Relaxed structures from a DFT study of interstitial N at the metastable form of the coincidence interface of tetragonal MoSi2(110) with O-terminated α-quartz SiO2(0001)

They can include metastable forms and reference structures, such as a clean host or a free molecule. Learned potentials proposed many of the starting structures, and made any amorphous part.

A periodic cell (Mo47NO84Si129), relaxed in r2SCAN with the first 48 atoms held:
261
Lattice="13.5521 0 0 6.7438 11.755 0 -0.3492 -0.0214 22.9423" pbc="T T T"
Si 16.511 5.204 0.283
Si 14.201 8.97 0.311
Si 11.928 5.315 0.405
Si 16.348 10.415 0.366
Si 7.39 2.471 0.475
Si 7.372 5.053 0.524
Si 7.349 10.39 0.49
Si 11.913 10.464 0.505
Si 9.685 6.475 0.552
Si 2.932 2.704 0.697
Mo 14.153 3.912 0.733
Mo 16.514 7.814 0.707
Mo 9.684 11.626 0.666
Mo 9.665 3.846 0.772
Si 14.214 6.468 0.814
Mo 7.365 7.794 0.77
Mo 11.899 7.837 0.845
Mo 18.674 11.575 0.752
Mo 14.141 11.664 0.805
Si 5.2 1.276 0.875
Si 9.543 1.252 0.949
Mo 5.162 3.832 0.851
Si 5.188 6.374 0.884
Si 9.77 9.127 0.893
Si 18.676 9.068 0.992
Si 13.552 1.611 1.136
Si 11.629 4.915 20.429
Si 16.412 6.561 20.674
Si 6.897 3.696 20.789
Si 12.889 10.057 20.752
Si 10.749 0.169 20.889
Si 2.037 1.526 20.91
O 11.441 3.391 20.943
Si 7.869 8.209 20.998
O 2.691 5.187 21.535
O 13.506 8.804 21.571
O 2.252 0.127 21.681
O 7.321 2.45 21.734
O 11.479 5.898 21.707
O 16.265 7.817 21.652
O 6.627 4.956 21.784
O 17.121 10.687 21.896
O 12.354 11.065 21.929
O 11.217 1.247 22.045
O 7.086 9.258 22.014
O 1.825 2.641 22.101
O 8.364 7.029 22.054
Si 11.406 2.902 22.54
Mo 1.792 1.878 2.916
Si 8.568 3.202 2.94
Si 10.796 4.5 2.885
Si 15.3 4.525 2.921
Si 15.345 7.144 2.945
Si 13.052 8.45 2.945
Si 8.541 11.031 2.919
Si 13.061 11.015 2.929
Si 17.538 11.029 2.917
Si 8.524 0.549 3.038
Si 4.02 0.556 2.973
Mo 6.282 1.884 3.044
Mo 10.823 1.868 3.021
Si 4.041 3.224 2.992
Si 13.039 3.303 2.952
Si 6.295 4.478 2.957
Mo 4.027 5.829 3.043
Mo 8.547 5.824 2.975
Mo 13.064 5.837 2.99
Si 6.304 7.113 3.007
Si 10.813 7.128 2.972
Si 8.505 8.406 2.965
Si 17.526 8.418 3.047
Mo 6.285 9.723 3.05
Mo 15.317 9.726 3.049
Si 13.058 0.467 3.098
Mo 10.778 9.74 3.052
Si 5.179 1.243 5.216
Si 0.66 1.256 5.238
Si 9.709 1.26 5.237
Si 2.884 2.541 5.214
Si 11.93 2.556 5.243
Mo 14.19 3.844 5.22
Mo 9.684 3.858 5.247
Si 2.888 5.161 5.243
Si 7.435 5.166 5.224
Si 11.93 5.167 5.235
Si 5.139 6.457 5.234
Si 9.651 6.452 5.216
Si 14.162 6.465 5.205
Si 9.669 9.079 5.232
Si 14.19 9.089 5.231
Si 16.418 10.379 5.247
Mo 9.639 11.703 5.243
Si 7.425 2.553 5.252
Mo 5.159 3.852 5.251
Mo 7.405 7.77 5.277
Mo 11.924 7.768 5.255
Mo 16.434 7.777 5.283
Si 5.152 9.084 5.268
Si 7.399 10.364 5.27
Si 11.919 10.376 5.258
Mo 14.176 11.688 5.277
Mo 18.691 11.687 5.278
Si 4.02 0.578 7.452
Si 8.55 0.631 7.48
Si 13.049 0.602 7.503
Mo 1.76 1.9 7.478
Mo 6.294 1.903 7.502
Mo 10.803 1.919 7.502
Si 4.035 3.209 7.477
Si 8.57 3.226 7.54
Si 13.054 3.207 7.549
Si 6.282 4.504 7.505
Si 15.312 4.488 7.526
Mo 4.019 5.806 7.477
Mo 8.547 5.808 7.529
Mo 13.057 5.799 7.51
Si 6.283 7.107 7.534
Si 10.81 7.117 7.479
Si 15.298 7.105 7.458
Si 8.527 8.414 7.529
Si 13.078 8.439 7.524
Si 17.557 8.408 7.536
Mo 6.25 9.712 7.538
Mo 10.782 9.725 7.495
Si 8.507 11.027 7.517
Si 13.036 11.043 7.53
Si 17.564 11.073 7.536
Si 10.807 4.491 7.574
Mo 15.283 9.74 7.585
Mo 5.128 3.845 9.627
Mo 7.344 0.003 9.736
Mo 11.924 0.044 9.721
Si 5.089 1.268 9.665
Si 9.73 1.335 9.744
Si 14.134 1.277 9.691
Si 2.913 2.458 9.673
Si 2.933 5.199 9.742
Si 9.712 6.459 9.729
Si 14.204 6.462 9.719
Mo 12.008 7.806 9.723
Mo 16.356 7.767 9.666
Si 16.305 10.577 9.735
Mo 9.576 11.664 9.681
Si 7.349 2.595 9.78
Mo 14.293 3.824 9.812
Mo 9.715 3.881 9.82
Si 7.445 5.125 9.766
Si 12.042 5.076 9.815
Si 5.062 6.407 9.776
Mo 7.437 7.737 9.761
Si 5.231 8.907 9.813
Si 9.715 9.059 9.766
Si 7.355 10.338 9.785
Si 11.861 10.398 9.772
Mo 14.25 9.086 10.421
Mo 11.943 2.442 10.805
N 17.809 10.154 10.796
Si 16.853 9.008 11.819
Si 15.51 3.881 11.924
Si 8.873 11.316 11.936
Si 6.689 0.593 11.951
O 9.905 3.691 11.969
Si 7.53 6.75 11.975
Si 12.305 7.572 12.064
O 3.417 3.193 12.37
O 5.316 1.275 12.536
O 12.454 1.955 12.626
O 15.567 9.762 12.609
O 0.775 -0.009 12.742
O 8.602 5.857 12.817
O 9.519 10.146 12.846
O 6.156 6.656 12.889
O 13.52 6.894 12.898
O 17.912 8.682 13.007
O 15.201 4.822 13.205
O 11.243 8.062 13.185
O 7.59 0.302 13.277
Si 9.305 4.433 13.262
Si 4.404 2.345 13.369
Si 13.306 0.958 13.575
Si 5.395 7.751 13.814
Si 15.128 10.753 13.845
Si 14.281 5.929 13.949
Si 10.347 9.223 13.863
O 5.452 3.311 14.124
O 8.134 3.575 14.061
O 10.509 4.792 14.303
O 3.413 1.528 14.357
O 6.564 8.685 14.441
O 12.284 0.056 14.457
O 14.299 1.779 14.576
O 11.371 10.208 14.627
O 16.43 11.246 14.63
O 13.149 5.171 14.798
O 15.31 6.837 14.801
O 9.26 8.466 14.769
O 14.059 9.964 14.764
O 4.495 7.002 14.918
Si 6.814 3.486 15.011
Si 2.157 1.76 15.375
Si 11.653 5.026 15.413
Si 7.811 8.602 15.472
Si 17.767 11.645 15.454
Si 12.669 10.133 15.593
Si 16.643 6.954 15.722
O 6.633 4.865 15.835
O 6.896 2.231 16.049
O 2.33 3.21 16.039
O 10.743 1.282 16.229
O 11.329 6.402 16.208
O 7.825 9.952 16.332
O 11.732 3.751 16.402
O 7.623 7.297 16.368
O 12.685 11.514 16.412
O 2.217 0.581 16.479
O 12.503 8.824 16.505
O 18.052 10.453 16.516
O 3.217 5.646 16.637
O 16.476 8.309 16.587
Si 7.181 5.877 16.967
Si 6.482 1.098 17.138
Si 11.183 2.478 17.226
Si 2.566 4.293 17.208
Si 11.897 7.514 17.235
Si 8.407 11.07 17.325
Si 17.265 9.407 17.482
O 8.513 5.215 17.591
O 14.678 4.671 17.833
O 7.824 0.675 17.95
O 6.001 6.187 18.029
O 13.147 6.891 18.037
O 5.289 1.624 18.106
O 9.886 2.974 18.061
O 12.356 1.923 18.2
O 10.652 8.004 18.157
O 9.605 10.458 18.231
O 7.154 11.534 18.218
O 3.611 3.693 18.264
O 16.157 10.248 18.326
O 4.815 8.622 18.383
Si 9.255 4.322 18.703
Si 14.067 5.814 18.807
Si 15.233 11.402 19.009
Si 13.139 0.835 19.107
Si 4.447 2.603 19.099
Si 5.452 7.291 19.086
Si 10.246 9.251 19.112
O 10.473 5.2 19.327
O 15.288 6.594 19.501
O 8.137 3.953 19.797
O 13.115 5.042 19.843
O 11.609 9.715 19.829
O 14.03 10.733 19.839
O 9.463 0.516 19.988
O 0.665 1.585 20.049
O 3.359 1.805 20.001
O 5.525 3.379 20.008
O 4.328 6.58 19.976
O 6.754 7.715 19.96
O 18.792 11.719 19.952
O 9.141 8.79 20.21

A slab (Mo47NO84Si129, net moment 3.6 μB), relaxed in r2SCAN with the first 48 atoms held:
261
Lattice="13.5521 0 0 6.7438 11.755 0 0 0 35.91" pbc="T T F"
Si 11.629 4.915 14.984
Si 16.412 6.561 15.229
Si 6.897 3.696 15.343
Si 12.889 10.057 15.307
Si 10.749 0.169 15.443
Si 2.037 1.526 15.464
O 11.441 3.391 15.498
Si 7.869 8.209 15.552
O 16.243 5.187 16.089
O 13.506 8.804 16.125
O 2.252 0.127 16.235
O 16.265 7.817 16.206
O 7.321 2.45 16.288
O 6.627 4.956 16.338
O 11.479 5.898 16.261
O 17.121 10.687 16.451
O 12.354 11.065 16.483
O 11.217 1.247 16.599
O 8.364 7.029 16.608
O 7.086 9.258 16.568
O 1.825 2.641 16.655
Si 11.406 2.902 17.094
Si 16.162 5.183 17.779
Si 13.852 8.949 17.808
Si 11.579 5.293 17.901
Si 15.999 10.393 17.863
Si 7.041 2.45 17.971
Si 7.023 5.032 18.02
Si 9.335 6.453 18.048
Si 6.999 10.368 17.986
Si 11.564 10.442 18.001
Si 2.583 2.683 18.193
Mo 13.804 3.891 18.23
Mo 16.165 7.792 18.203
Mo 9.335 11.605 18.162
Mo 18.325 11.553 18.248
Mo 4.813 3.811 18.348
Mo 9.316 3.824 18.268
Si 13.864 6.447 18.31
Mo 7.016 7.773 18.266
Mo 11.55 7.816 18.341
Mo 13.792 11.643 18.301
Si 9.194 1.23 18.445
Si 4.851 1.255 18.372
Si 4.839 6.353 18.38
Si 9.421 9.106 18.389
Si 18.327 9.046 18.489
Si 13.203 1.589 18.633
O 3.881 2.501 6.499
O 10.236 9.239 6.722
O 4.846 1.266 6.786
O 8.739 5.079 6.781
O 5.331 7.552 6.796
O 12.907 1.067 6.86
O 15.032 11.204 6.994
O 15.057 5.229 7.104
O 7.735 10.998 7.829
Si 4.482 2.303 7.989
O 8.233 6.039 7.977
O 17.542 9.389 7.967
Si 13.52 0.512 8.24
Si 9.96 9.832 8.201
O 15.642 4.261 8.252
Si 9.052 4.678 8.316
Si 5.044 8.121 8.279
O 9.097 11.272 8.27
O 16.186 9.049 8.383
Si 15.354 10.522 8.404
O 5.633 3.257 8.569
Si 14.589 5.441 8.642
O 10.537 4.72 8.891
O 6.376 8.697 8.984
O 9.104 8.715 9.005
O 11.325 10.264 8.962
O 12.278 0.007 9.148
O 14.402 1.549 9.117
O 8.248 3.498 9.056
O 13.101 5.117 9.102
O 3.6 1.773 9.21
O 14.003 10.1 9.203
O 4.312 7.108 9.308
O 16.297 11.525 9.265
O 15.155 6.666 9.516
Si 6.76 3.431 9.706
Si 7.73 8.614 9.849
Si 11.732 4.973 9.938
Si 2.19 1.686 9.991
Si 12.584 10.152 9.962
Si 17.696 11.651 10.051
Si 16.591 6.887 10.26
O 6.504 4.807 10.512
O 7.721 7.203 10.638
O 6.718 2.169 10.705
O 2.066 3.099 10.771
O 11.419 6.328 10.764
O 12.42 8.804 10.839
O 10.794 1.25 10.924
O 11.861 3.713 10.942
O 7.771 9.833 10.924
O 17.889 10.366 11.033
O 12.562 11.431 10.964
O 2.282 0.478 11.073
O 3.319 5.497 11.05
O 16.437 8.123 11.303
Si 7.166 5.937 11.452
Si 6.375 0.978 11.726
Si 11.921 7.545 11.7
Si 11.227 2.506 11.811
Si 2.563 4.262 11.754
Si 8.366 10.994 11.862
Si 17.18 9.345 12.06
O 8.472 5.299 12.175
O 14.733 4.815 12.391
O 7.762 0.605 12.496
O 6.014 6.391 12.492
O 9.907 3.072 12.573
O 13.176 7.022 12.58
O 10.683 8.016 12.655
O 7.104 11.533 12.725
O 5.236 1.49 12.769
O 3.618 3.657 12.813
O 9.53 10.408 12.839
O 12.353 1.989 12.864
O 16.08 10.187 12.913
O 18.323 8.712 13.035
Si 9.235 4.38 13.247
Si 14.056 5.914 13.349
Si 5.428 7.359 13.64
Si 15.216 11.386 13.56
Si 13.136 0.826 13.657
Si 4.445 2.579 13.665
Si 10.252 9.216 13.651
O 10.439 5.234 13.931
O 15.244 6.667 14.124
O 13.087 5.095 14.349
O 8.139 3.957 14.356
O 11.607 9.699 14.395
O 9.471 0.506 14.526
O 4.319 6.571 14.508
O 14.038 10.762 14.459
O 18.806 11.709 14.536
O 14.227 1.551 14.611
O 3.371 1.828 14.618
O 5.531 3.379 14.558
O 6.721 7.722 14.56
O 9.173 8.722 14.779
Mo 1.442 1.856 20.423
Si 8.219 3.175 20.435
Si 12.687 3.279 20.448
Si 10.449 4.475 20.38
Si 14.953 4.502 20.42
Si 14.996 7.119 20.443
Si 12.706 8.432 20.437
Si 8.195 11.012 20.419
Si 12.713 10.995 20.433
Si 17.192 11.01 20.418
Si 3.675 0.538 20.473
Si 8.175 0.527 20.537
Mo 10.474 1.847 20.519
Mo 5.932 1.86 20.546
Si 3.692 3.199 20.492
Si 5.946 4.45 20.457
Mo 3.68 5.804 20.535
Mo 8.199 5.799 20.471
Mo 12.715 5.816 20.49
Si 5.955 7.088 20.501
Si 10.464 7.106 20.465
Si 8.158 8.385 20.46
Si 17.175 8.394 20.544
Mo 5.942 9.702 20.54
Mo 14.969 9.704 20.538
Si 12.711 0.45 20.597
Mo 10.431 9.721 20.554
Si 4.83 1.217 22.728
Si 9.36 1.225 22.727
Si 13.861 1.236 22.738
Si 2.54 2.523 22.727
Mo 9.339 3.822 22.749
Mo 13.844 3.826 22.718
Si 7.083 5.136 22.714
Si 11.588 5.144 22.733
Si 16.1 5.14 22.741
Si 4.793 6.429 22.729
Si 9.305 6.425 22.695
Si 13.824 6.451 22.711
Mo 11.58 7.754 22.745
Si 9.318 9.056 22.73
Si 13.845 9.066 22.724
Si 18.36 9.054 22.74
Si 16.074 10.352 22.736
Si 7.075 2.518 22.76
Si 11.585 2.525 22.765
Mo 4.811 3.825 22.756
Mo 7.058 7.741 22.765
Mo 16.095 7.741 22.771
Si 7.056 10.345 22.761
Si 11.579 10.361 22.765
Mo 9.292 11.681 22.751
Mo 13.827 11.671 22.785
Mo 18.342 11.666 22.768
Si 10.457 7.109 24.925
Si 3.663 0.544 24.988
Si 12.707 0.546 25.034
Si 8.213 0.584 25.037
Mo 1.429 1.889 24.972
Mo 5.938 1.871 25.025
Si 3.69 3.176 25.033
Si 8.229 3.192 25.012
Si 5.915 4.452 24.994
Si 10.464 4.475 25.042
Si 14.96 4.494 24.975
Mo 3.674 5.777 24.992
Mo 8.198 5.782 24.996
Mo 12.709 5.808 24.985
Si 5.943 7.076 25.023
Si 14.97 7.134 25.018
Si 8.175 8.372 25.028
Si 12.729 8.429 25.047
Si 17.229 8.403 24.986
Mo 5.922 9.692 24.994
Mo 10.421 9.703 24.987
Mo 14.969 9.721 25.009
Si 8.17 11.013 25.009
Si 17.211 11.01 25.012
Mo 10.489 1.874 25.051
Si 12.691 3.185 25.078
Si 12.711 11.003 25.068
Si 4.75 1.101 27.246
Si 13.853 1.34 27.218
Si 2.571 2.355 27.224
Si 7.117 2.546 27.241
Mo 9.34 3.89 27.249
Mo 13.881 3.888 27.177
Si 7.018 5.028 27.177
Si 9.405 6.471 27.173
Mo 7.081 7.614 27.246
Mo 11.573 7.784 27.191
Mo 16.125 7.799 27.181
Si 7.053 10.14 27.229
Si 16.067 10.405 27.25
Mo 9.208 11.627 27.185
Mo 18.41 11.616 27.231
Mo 13.806 11.703 27.245
Si 9.414 1.282 27.318
Mo 4.786 3.767 27.269
Si 11.634 5.153 27.302
Si 16.138 5.307 27.26
Si 4.778 6.41 27.253
Si 13.886 6.463 27.283
Si 9.338 9.045 27.277
Si 18.376 8.991 27.252
Si 11.476 10.356 27.298
Mo 13.796 9.13 27.623
Mo 11.688 2.546 27.741
N 12.591 1.055 28.758
Si 2.478 3.797 28.976
Si 8.15 5.857 29.033
Si 5.867 1.931 29.109
Si 7.026 11.627 29.17
Si 12.738 7.273 29.332
Si 14.972 7.738 29.388

A slab (Mo47NO84Si129, net moment 3.6 μB), relaxed in r2SCAN with the first 48 atoms held:
261
Lattice="13.5521 0 0 6.7438 11.755 0 0 0 35.91" pbc="T T F"
Si 11.629 4.915 14.984
Si 16.412 6.561 15.229
Si 6.897 3.696 15.343
Si 12.889 10.057 15.307
Si 10.749 0.169 15.443
Si 2.037 1.526 15.464
O 11.441 3.391 15.498
Si 7.869 8.209 15.552
O 16.243 5.187 16.089
O 13.506 8.804 16.125
O 2.252 0.127 16.235
O 16.265 7.817 16.206
O 7.321 2.45 16.288
O 6.627 4.956 16.338
O 11.479 5.898 16.261
O 17.121 10.687 16.451
O 12.354 11.065 16.483
O 11.217 1.247 16.599
O 8.364 7.029 16.608
O 7.086 9.258 16.568
O 1.825 2.641 16.655
Si 11.406 2.902 17.094
Si 16.162 5.183 17.779
Si 13.852 8.949 17.808
Si 11.579 5.293 17.901
Si 15.999 10.393 17.863
Si 7.041 2.45 17.971
Si 7.023 5.032 18.02
Si 9.335 6.453 18.048
Si 6.999 10.368 17.986
Si 11.564 10.442 18.001
Si 2.583 2.683 18.193
Mo 13.804 3.891 18.23
Mo 16.165 7.792 18.203
Mo 9.335 11.605 18.162
Mo 18.325 11.553 18.248
Mo 4.813 3.811 18.348
Mo 9.316 3.824 18.268
Si 13.864 6.447 18.31
Mo 7.016 7.773 18.266
Mo 11.55 7.816 18.341
Mo 13.792 11.643 18.301
Si 9.194 1.23 18.445
Si 4.851 1.255 18.372
Si 4.839 6.353 18.38
Si 9.421 9.106 18.389
Si 18.327 9.046 18.489
Si 13.203 1.589 18.633
O 3.882 2.502 6.498
O 10.236 9.243 6.722
O 4.846 1.267 6.786
O 8.738 5.085 6.783
O 5.328 7.559 6.794
O 12.908 1.074 6.861
O 15.033 11.21 6.995
O 15.057 5.23 7.104
O 7.732 11 7.831
Si 4.481 2.304 7.989
O 8.232 6.043 7.981
O 17.541 9.393 7.971
Si 13.518 0.515 8.24
Si 9.958 9.835 8.201
O 15.641 4.262 8.253
Si 9.052 4.68 8.316
Si 5.043 8.124 8.28
O 9.095 11.275 8.27
O 16.184 9.05 8.379
Si 15.352 10.524 8.404
O 5.631 3.259 8.57
Si 14.589 5.443 8.642
O 10.537 4.72 8.891
O 6.374 8.7 8.986
O 9.102 8.717 9.004
O 11.321 10.268 8.964
O 12.273 0.009 9.145
O 14.399 1.549 9.121
O 8.246 3.5 9.055
O 13.101 5.119 9.102
O 3.598 1.774 9.209
O 13.999 10.098 9.199
O 4.311 7.108 9.306
O 16.293 11.524 9.271
O 15.155 6.667 9.516
Si 6.76 3.431 9.706
Si 7.729 8.615 9.849
Si 11.732 4.973 9.939
Si 2.189 1.687 9.992
Si 12.582 10.152 9.962
Si 17.694 11.651 10.052
Si 16.591 6.888 10.26
O 6.504 4.806 10.514
O 7.72 7.203 10.637
O 6.72 2.169 10.703
O 2.066 3.099 10.773
O 11.419 6.327 10.766
O 12.417 8.804 10.839
O 10.793 1.25 10.925
O 11.862 3.712 10.941
O 7.772 9.833 10.925
O 3.319 5.498 11.05
O 17.892 10.367 11.035
O 12.564 11.431 10.964
O 2.284 0.478 11.074
O 16.438 8.124 11.302
Si 7.165 5.939 11.452
Si 6.374 0.979 11.725
Si 11.92 7.546 11.701
Si 11.226 2.506 11.811
Si 2.562 4.263 11.755
Si 8.367 10.995 11.862
Si 17.18 9.346 12.06
O 8.471 5.301 12.176
O 14.731 4.818 12.388
O 7.761 0.608 12.498
O 6.012 6.394 12.491
O 9.906 3.074 12.572
O 13.174 7.024 12.583
O 10.681 8.017 12.655
O 7.103 11.535 12.723
O 5.234 1.493 12.766
O 3.615 3.66 12.816
O 9.529 10.409 12.841
O 12.351 1.99 12.865
O 16.078 10.188 12.911
O 18.321 8.713 13.037
Si 9.235 4.381 13.247
Si 14.055 5.915 13.349
Si 5.428 7.359 13.64
Si 15.215 11.387 13.56
Si 13.136 0.827 13.657
Si 4.444 2.58 13.665
Si 10.251 9.217 13.651
O 10.439 5.234 13.931
O 15.244 6.666 14.123
O 13.087 5.095 14.349
O 8.139 3.956 14.357
O 11.607 9.698 14.394
O 9.471 0.506 14.526
O 4.319 6.571 14.508
O 14.038 10.762 14.459
O 18.806 11.709 14.536
O 14.227 1.551 14.611
O 3.371 1.828 14.618
O 5.53 3.379 14.558
O 6.722 7.722 14.559
O 9.174 8.722 14.78
Mo 1.443 1.856 20.421
Si 8.218 3.175 20.433
Si 12.689 3.277 20.449
Si 10.449 4.474 20.376
Si 14.954 4.501 20.42
Si 14.997 7.119 20.443
Si 12.705 8.431 20.437
Si 8.195 11.011 20.418
Si 12.713 10.994 20.432
Si 17.192 11.009 20.417
Si 3.675 0.537 20.474
Si 8.175 0.526 20.539
Mo 10.476 1.844 20.52
Mo 5.934 1.858 20.547
Si 3.693 3.199 20.491
Si 5.946 4.451 20.456
Mo 3.68 5.805 20.538
Mo 8.198 5.799 20.47
Mo 12.716 5.815 20.488
Si 5.955 7.088 20.502
Si 10.463 7.106 20.461
Si 8.158 8.385 20.46
Si 17.178 8.394 20.545
Mo 5.942 9.704 20.542
Mo 14.97 9.703 20.54
Si 12.712 0.45 20.597
Mo 10.431 9.722 20.555
Si 4.83 1.217 22.729
Si 9.357 1.226 22.725
Si 13.863 1.234 22.737
Si 2.541 2.522 22.715
Mo 9.336 3.822 22.741
Mo 13.844 3.82 22.72
Si 7.081 5.138 22.716
Si 11.585 5.144 22.715
Si 16.1 5.137 22.747
Si 4.794 6.429 22.735
Si 9.304 6.428 22.694
Si 13.825 6.447 22.705
Mo 11.58 7.753 22.741
Si 9.319 9.059 22.73
Si 13.846 9.067 22.722
Si 18.362 9.053 22.745
Si 16.078 10.354 22.735
Si 7.074 2.518 22.755
Si 11.582 2.525 22.764
Mo 4.811 3.823 22.755
Mo 7.057 7.744 22.763
Mo 16.094 7.745 22.773
Si 7.059 10.344 22.764
Si 11.578 10.365 22.767
Mo 9.29 11.687 22.752
Mo 13.83 11.667 22.79
Mo 18.342 11.666 22.774
Si 10.446 7.104 24.938
Si 3.672 0.538 24.981
Si 12.706 0.545 25.02
Mo 1.425 1.878 24.986
Mo 5.935 1.877 25.021
Si 3.684 3.178 25.028
Si 8.219 3.199 24.998
Si 5.917 4.46 24.998
Si 10.457 4.497 25.019
Si 14.962 4.492 25.002
Mo 3.678 5.765 24.993
Mo 8.193 5.788 24.987
Mo 12.713 5.794 24.976
Si 5.943 7.079 25.027
Si 14.975 7.125 24.997
Si 8.18 8.372 25.026
Si 12.702 8.401 24.99
Si 17.23 8.406 25.008
Mo 5.93 9.691 24.996
Mo 10.424 9.711 24.987
Mo 14.976 9.73 25.021
Si 8.174 10.998 25.023
Si 17.226 11.021 25.04
Si 8.204 0.589 25.054
Mo 10.477 1.889 25.059
Si 12.692 3.197 25.071
Si 12.714 11.012 25.09
Si 13.792 1.398 27.136
Mo 16.138 7.774 27.148
Si 4.767 1.117 27.22
Si 2.577 2.33 27.214
Si 7.108 2.574 27.23
Mo 9.36 3.881 27.207
Mo 13.881 3.9 27.209
Si 7.001 5.051 27.194
Si 9.428 6.467 27.203
Si 13.899 6.465 27.202
Mo 7.083 7.623 27.239
Mo 11.604 7.762 27.171
Si 7.037 10.118 27.239
Mo 9.218 11.6 27.206
Mo 18.378 11.688 27.232
Mo 7.081 0.013 27.314
Mo 4.785 3.75 27.27
Si 11.643 5.169 27.318
Si 16.147 5.312 27.296
Si 4.768 6.421 27.279
Si 9.35 9.003 27.279
Si 18.397 8.974 27.286
Si 11.425 10.36 27.326
Si 9.398 1.274 27.391
Mo 13.745 9.197 27.398
Si 16.187 10.356 27.4
Mo 11.566 2.583 27.561
N 14.926 10.444 28.695
Si 7.072 11.719 28.917
Si 2.438 3.763 28.967
Si 8.15 5.849 29.041
Si 5.826 2.005 29.11
Si 12.975 7.653 29.288
Si 15.156 8.782 29.404
